Relaxed crystal structures

Sc3IrSi3 (C2/m), relaxed in r2SCAN:
{"group": "C2/m", "cell": {"a": 10.038, "b": 4.038, "c": 12.824, "beta": 110.59}, "sites": [["Sc", "4i", 0.0187, 0, 0.3735], ["Sc", "4i", 0.239, 0, 0.2258], ["Sc", "4i", 0.8989, 0, 0.0787], ["Ir", "4i", 0.2549, 0, 0.5883], ["Si", "4i", 0.373, 0, 0.4531], ["Si", "4i", 0.5386, 0, 0.2356], ["Si", "4i", 0.6173, 0, 0.0743]]}

Sc3Zn3N (Fd-3m), relaxed in r2SCAN:
{"group": "Fd-3m", "origin": 2, "cell": {"a": 11.995}, "sites": [["Sc", "48f", 0.4385, 0.125, 0.125], ["Zn", "16c", 0, 0, 0], ["Zn", "32e", 0.2047, 0.2047, 0.2047], ["N", "16d", 0.5, 0.5, 0.5]]}

Sc3Te3Se (I4132), relaxed in r2SCAN:
{"group": "I4_132", "cell": {"a": 11.447}, "sites": [["Sc", "24g", 0.125, 0.1215, 0.3715], ["Te", "24h", 0.125, 0.3769, 0.8731], ["Se", "8a", 0.125, 0.125, 0.125]]}

PaSc3Ru3 (R3m), relaxed in r2SCAN:
{"group": "R3m", "cell": {"a": 9.021, "c": 5.682}, "sites": [["Pa", "3a", 0, 0, 0], ["Sc", "9b", 0.1341, 0.8659, 0.4753], ["Ru", "9b", 0.1579, 0.8421, 0.9551]]}

PaSc3Ru3 (R-3), relaxed in r2SCAN:
{"group": "R-3", "cell": {"a": 12.241, "c": 5.848}, "sites": [["Pa", "3a", 0, 0, 0], ["Pa", "3b", 0, 0, 0.5], ["Sc", "18f", 0.2566, 0.0519, 0.3356], ["Ru", "18f", 0.2228, 0.0461, 0.8255]]}

Sc3TaRu3 (R3m), relaxed in r2SCAN:
{"group": "R3m", "cell": {"a": 8.764, "c": 5.601}, "sites": [["Ta", "3a", 0, 0, 0], ["Sc", "9b", 0.1367, 0.8633, 0.4422], ["Ru", "9b", 0.1654, 0.8346, 0.9036]]}

Sc3CoGe3 (C2/m), relaxed in r2SCAN:
{"group": "C2/m", "cell": {"a": 10.014, "b": 4.027, "c": 13.005, "beta": 110.21}, "sites": [["Sc", "4i", 0.0295, 0, 0.3823], ["Sc", "4i", 0.0956, 0, 0.9194], ["Sc", "4i", 0.2416, 0, 0.227], ["Co", "4i", 0.256, 0, 0.5886], ["Ge", "4i", 0.3634, 0, 0.4499], ["Ge", "4i", 0.3702, 0, 0.9242], ["Ge", "4i", 0.4609, 0, 0.7592]]}

Sc3TaZn3 (R3m), relaxed in r2SCAN:
{"group": "R3m", "cell": {"a": 8.925, "c": 5.803}, "sites": [["Ta", "3a", 0, 0, 0], ["Sc", "9b", 0.1285, 0.8715, 0.4247], ["Zn", "9b", 0.1621, 0.8379, 0.877]]}
